Relaxed point defects in Ti2GeSi3 (C2221)

Each is one defect in a periodic cell, named by the atoms that it adds and removes. Nearby atoms may have rearranged, and its site needn't be the most stable one. Unless it was free, the lattice is the bulk crystal's, which may come from another functional.

Os in place of one Ge atom (Ge7OsSi24Ti16), relaxed in r2SCAN:
48
Lattice="4.8428 8.3346 0 4.8428 -8.3346 0 -4.8428 0 -8.5804" pbc="T T T"
Si 1.238 -2.831 -8.553
Ti -3.654 -0.005 -8.571
Si 3.661 1.353 -8.571
Ti -1.231 4.167 -8.577
Si 1.143 -5.516 -8.544
Si -1.198 1.367 -8.541
Si 1.255 5.525 -8.535
Ti 2.401 -6.226 -6.424
Os 0 -4.626 -6.435
Si 2.369 -3.509 -6.446
Ti 0 -2.051 -6.435
Ge -2.454 -0.714 -6.428
Ge 2.454 -0.714 -6.442
Si 0 0.744 -6.435
Si 4.843 0.958 -6.435
Ti 2.442 2.108 -6.446
Ge 0 3.464 -6.435
Si 2.474 4.825 -6.425
Ti 0 6.242 -6.435
Si 3.614 -5.542 -4.265
Si 3.588 -2.809 -4.336
Si 1.203 -1.355 -4.255
Si 6.01 -1.374 -4.262
Ti -1.195 -0.017 -4.291
Ti 3.654 -0.005 -4.299
Si 1.198 1.367 -4.329
Si 6.025 1.353 -4.299
Si 3.7 2.818 -4.327
Ti 1.231 4.167 -4.294
Si 3.605 5.504 -4.317
Ti 1.244 -4.196 -4.235
Ge 4.851 -3.469 -2.162
Ti 0.001 2.06 -2.162
Si 2.421 -4.938 -2.145
Ti 2.421 -2.113 -2.145
Si 0.003 -0.741 -2.144
Si 4.84 -0.741 -2.146
Ge 2.421 0.707 -2.145
Ge 7.264 0.683 -2.145
Ti 4.841 2.06 -2.128
Si 2.421 3.403 -2.145
Ge 4.835 4.866 -2.128
Ti 2.421 6.23 -2.145
Ti 3.599 -4.196 -0.055
Si 3.64 -1.355 -0.036
Si 8.518 -1.374 -0.028
Ti 6.037 -0.017 0.001
Si 6.071 2.792 -0.025
